Relaxed structures: R-3m Sr2NBr(0001) on Fd-3m Ge(100)

6 cells of Sr2NBr(0001) on 5 of Ge(100), with [11-20] along [011]; the film is strained by +2.0% and −1.9% in the plane and +0.1% along its normal. The learned potential PET-MAD placed the film on the substrate, for up to three pairs of terminations. DFT then relaxed up to 6 Å on each side of the interface, with the rest of the substrate held and the rest of the film rigid, and the same atoms of each slab alone.

The strained slab of R-3m Sr2NBr(0001) alone (18 Br, 18 N and 36 Sr atoms), relaxed in r2SCAN+rVV10:
72
Lattice="4.0008 0 0 0 20.004 0 0 0 34.56" pbc="T T F"
Br 1.503 4.045 6.53
Br 1.504 10.712 6.53
Br 1.503 17.382 6.53
Sr 3.504 2.994 8.622
Sr 3.505 9.662 8.623
Sr 3.504 16.331 8.622
Sr 1.505 6.218 8.704
Sr 1.506 12.885 8.704
Sr 1.505 19.554 8.704
N 1.503 1.799 9.993
N 3.504 5.163 10.013
N 1.503 8.467 9.993
N 3.503 11.831 10.013
N 1.503 15.136 9.993
N 3.503 18.499 10.013
Sr 3.505 0.719 11.316
Sr 1.504 4.016 11.334
Sr 3.506 7.388 11.316
Sr 1.506 10.684 11.335
Sr 3.506 14.056 11.316
Sr 1.505 17.352 11.334
Br 3.506 2.961 13.632
Br 1.506 6.295 13.632
Br 3.506 9.629 13.632
Br 1.506 12.963 13.632
Br 3.506 16.297 13.632
Br 1.506 19.631 13.632
Sr 1.509 1.86 15.945
Sr 3.509 5.194 15.945
Sr 1.509 8.528 15.945
Sr 3.509 11.862 15.945
Sr 1.509 15.196 15.945
Sr 3.509 18.53 15.945
N 3.511 0.743 17.278
N 1.511 4.077 17.278
N 3.511 7.411 17.278
N 1.511 10.745 17.278
N 3.511 14.079 17.278
N 1.511 17.413 17.278
Sr 3.511 2.957 18.611
Sr 1.511 6.291 18.611
Sr 3.511 9.625 18.611
Sr 1.511 12.959 18.611
Sr 3.511 16.293 18.611
Sr 1.511 19.627 18.611
Br 1.506 1.85 20.925
Br 3.506 5.184 20.925
Br 1.506 8.518 20.925
Br 3.506 11.852 20.925
Br 1.506 15.186 20.925
Br 3.506 18.52 20.925
Sr 3.506 0.758 23.245
Sr 1.506 4.128 23.231
Sr 3.506 7.426 23.245
Sr 1.506 10.796 23.231
Sr 3.506 14.094 23.245
Sr 1.506 17.464 23.231
N 3.503 2.983 24.54
N 3.503 9.651 24.54
N 3.503 16.32 24.54
N 1.501 6.353 24.563
N 1.501 13.021 24.563
N 1.501 19.689 24.563
Sr 1.506 1.928 25.861
Sr 3.507 5.151 25.946
Sr 1.506 8.596 25.861
Sr 3.507 11.819 25.946
Sr 1.506 15.264 25.861
Sr 3.507 18.487 25.946
Br 1.505 4.107 28.041
Br 1.505 10.775 28.041
Br 1.505 17.444 28.041
